Relaxed structures: P-4m2 AlGaAs2(001) [zincblende (100)] on Fm-3m LiH(100)

2 cells of AlGaAs2(001) on 4 of LiH(100), with [110] along [011]; the film is strained by −0.1% and −0.1% in the plane and +0.1% along its normal. The learned potential PET-MAD placed the film on the substrate, for up to three pairs of terminations. DFT then relaxed up to 6 Å on each side of the interface, with the rest of the substrate held and the rest of the film rigid, and the same atoms of each slab alone.

The interface (8 Al, 16 As, 8 Ga, 36 H and 36 Li atoms), relaxed in r2SCAN+rVV10:
104
Lattice="5.6441 0 0 0 5.6441 0 0 0 51.84" pbc="T T F"
H 1.411 1.412 6.557
H 4.234 1.412 6.557
Li 2.821 2.821 6.62
Li 5.643 2.821 6.62
H 1.411 4.234 6.557
H 4.234 4.234 6.557
Li 2.821 5.643 6.62
Li 5.643 5.643 6.62
H 0.001 0.001 8.544
H 2.823 0.001 8.544
Li 1.409 1.412 8.54
Li 4.231 1.412 8.54
H 0.001 2.823 8.544
H 2.823 2.823 8.544
Li 1.409 4.234 8.54
Li 4.231 4.234 8.54
Li 0 0 10.522
Li 2.822 0 10.522
H 1.411 1.411 10.522
H 4.233 1.411 10.522
Li 0 2.822 10.522
Li 2.822 2.822 10.522
H 1.411 4.233 10.522
H 4.233 4.233 10.522
H 0 0 12.518
H 2.822 0 12.518
Li 1.411 1.411 12.518
Li 4.233 1.411 12.518
H 0 2.822 12.518
H 2.822 2.822 12.518
Li 1.411 4.233 12.518
Li 4.233 4.233 12.518
Li 0 0 14.513
Li 2.822 0 14.513
H 1.411 1.411 14.513
H 4.233 1.411 14.513
Li 0 2.822 14.513
Li 2.822 2.822 14.513
H 1.411 4.233 14.513
H 4.233 4.233 14.513
H 0 0 16.509
H 2.822 0 16.509
Li 1.411 1.411 16.509
Li 4.233 1.411 16.509
H 0 2.822 16.509
H 2.822 2.822 16.509
Li 1.411 4.233 16.509
Li 4.233 4.233 16.509
H 1.41 1.411 18.484
H 4.232 1.411 18.478
Li 0.001 2.824 18.494
Li 2.818 2.825 18.486
H 1.41 4.233 18.484
H 4.232 4.233 18.484
Li 0.002 5.641 18.486
Li 2.818 5.642 18.494
Li 4.232 1.41 20.386
H 2.844 0.023 20.469
H 5.622 0.019 20.484
Li 1.409 1.411 20.512
H 2.84 2.802 20.483
H 5.619 2.798 20.469
Li 1.408 4.233 20.453
Li 4.232 4.233 20.512
H 1.408 4.232 22.301
H 1.408 1.412 22.426
Li 2.725 2.917 22.436
H 4.229 4.232 22.426
Li 0.092 5.549 22.444
Li 0.077 2.901 22.63
Li 2.739 5.564 22.627
H 4.228 1.408 22.922
Ga 4.216 1.415 24.718
As 0.161 3.012 25.324
As 2.618 5.469 25.322
Al 1.389 1.417 26.792
Al 4.21 4.24 26.792
As 5.615 0.013 28.207
As 2.806 2.822 28.208
Ga 4.21 1.418 29.63
Ga 1.388 4.24 29.617
As 2.799 0.007 31.041
As 5.621 2.829 31.041
Al 1.389 1.416 32.459
Al 4.211 4.239 32.459
As 5.623 0.005 33.874
As 2.801 2.827 33.874
Ga 4.212 1.415 35.298
Ga 1.39 4.237 35.298
As 2.799 0.007 36.719
As 5.621 2.829 36.719
Al 1.389 1.416 38.137
Al 4.211 4.239 38.137
As 5.623 0.005 39.553
As 2.801 2.827 39.553
Ga 4.212 1.415 40.976
Ga 1.39 4.237 40.976
As 2.796 0.003 42.389
As 5.625 2.832 42.393
Al 1.388 1.414 43.829
Al 4.208 4.239 43.832
As 5.42 0.208 45.321
As 3.001 2.624 45.322
Ga 1.382 4.232 45.369

The strained slab of P-4m2 AlGaAs2(001) [zincblende (100)] alone (8 Al, 16 As and 8 Ga atoms), relaxed in r2SCAN+rVV10:
32
Lattice="5.6441 0 0 0 5.6441 0 0 0 33.6" pbc="T T F"
Ga 4.201 1.417 6.669
As 0.169 3.028 6.768
As 2.591 5.45 6.769
Al 1.38 1.417 8.278
Al 4.202 4.239 8.278
As 5.611 0.008 9.712
As 2.794 2.825 9.711
Ga 4.203 1.417 11.132
Ga 1.381 4.239 11.127
As 2.792 0.005 12.548
As 5.614 2.827 12.548
Al 1.381 1.415 13.966
Al 4.203 4.237 13.966
As 5.616 0.003 15.382
As 2.793 2.825 15.382
Ga 4.205 1.413 16.806
Ga 1.383 4.235 16.806
As 2.792 0.005 18.227
As 5.614 2.827 18.227
Al 1.381 1.415 19.645
Al 4.203 4.237 19.645
As 5.616 0.003 21.061
As 2.793 2.825 21.061
Ga 4.205 1.413 22.484
Ga 1.383 4.235 22.484
As 2.789 0.001 23.897
As 5.617 2.83 23.9
Al 1.381 1.412 25.337
Al 4.201 4.237 25.339
As 5.412 0.206 26.829
As 2.994 2.622 26.829
Ga 1.375 4.23 26.876
